Relaxed structures: MgZnAg4Si2S8

In MgZnAg4Si2S8, every Zn atom was replaced by Ca or Ni. Each began in the structure of MgZnAg4Si2S8, and the atoms and the lattice relaxed within its symmetry.

MgZnAg4Si2S8 (Amm2), relaxed in r2SCAN (VASP):
{"group": "Amm2", "cell": {"a": 7.571, "b": 7.563, "c": 11.827}, "sites": [["Ag", "8f", 0.2441, 0.2406, 0.7499], ["Mg", "2b", 0.5, 0, 0.4984], ["S", "4c", 0.2256, 0, 0.3877], ["S", "4c", 0.2698, 0, 0.8982], ["S", "4d", 0, 0.2284, 0.6032], ["S", "4e", 0.5, 0.2274, 0.111], ["Si", "2a", 0, 0, 0.4948], ["Si", "2b", 0.5, 0, 0.0051], ["Zn", "2a", 0, 0, 0.0019]]}

CaMgAg4Si2S8 (Amm2), relaxed in PBEsol (VASP):
{"group": "Amm2", "cell": {"a": 8.119, "b": 8.031, "c": 10.675}, "sites": [["Ag", "8f", 0.2561, 0.2358, 0.2493], ["Ca", "2a", 0, 0, 0.9902], ["Mg", "2b", 0.5, 0, 0.5056], ["S", "4c", 0.2211, 0, 0.3977], ["S", "4c", 0.2914, 0, 0.8714], ["S", "4d", 0, 0.2159, 0.6257], ["S", "4e", 0.5, 0.2174, 0.1084], ["Si", "2a", 0, 0, 0.5109], ["Si", "2b", 0.5, 0, 0.99]]}

MgNiAg4Si2S8 (Amm2), spin-polarized, relaxed in PBEsol (VASP):
{"group": "Amm2", "cell": {"a": 7.576, "b": 7.423, "c": 11.361}, "sites": [["Ag", "8f", 0.2312, 0.2153, 0.7488], ["Mg", "2b", 0.5, 0, 0.4912], ["Ni", "2a", 0, 0, 0.0021], ["S", "4c", 0.2252, 0, 0.3743], ["S", "4c", 0.2607, 0, 0.9119], ["S", "4d", 0, 0.2368, 0.5966], ["S", "4e", 0.5, 0.2362, 0.122], ["Si", "2a", 0, 0, 0.4872], ["Si", "2b", 0.5, 0, 0.0146]]}
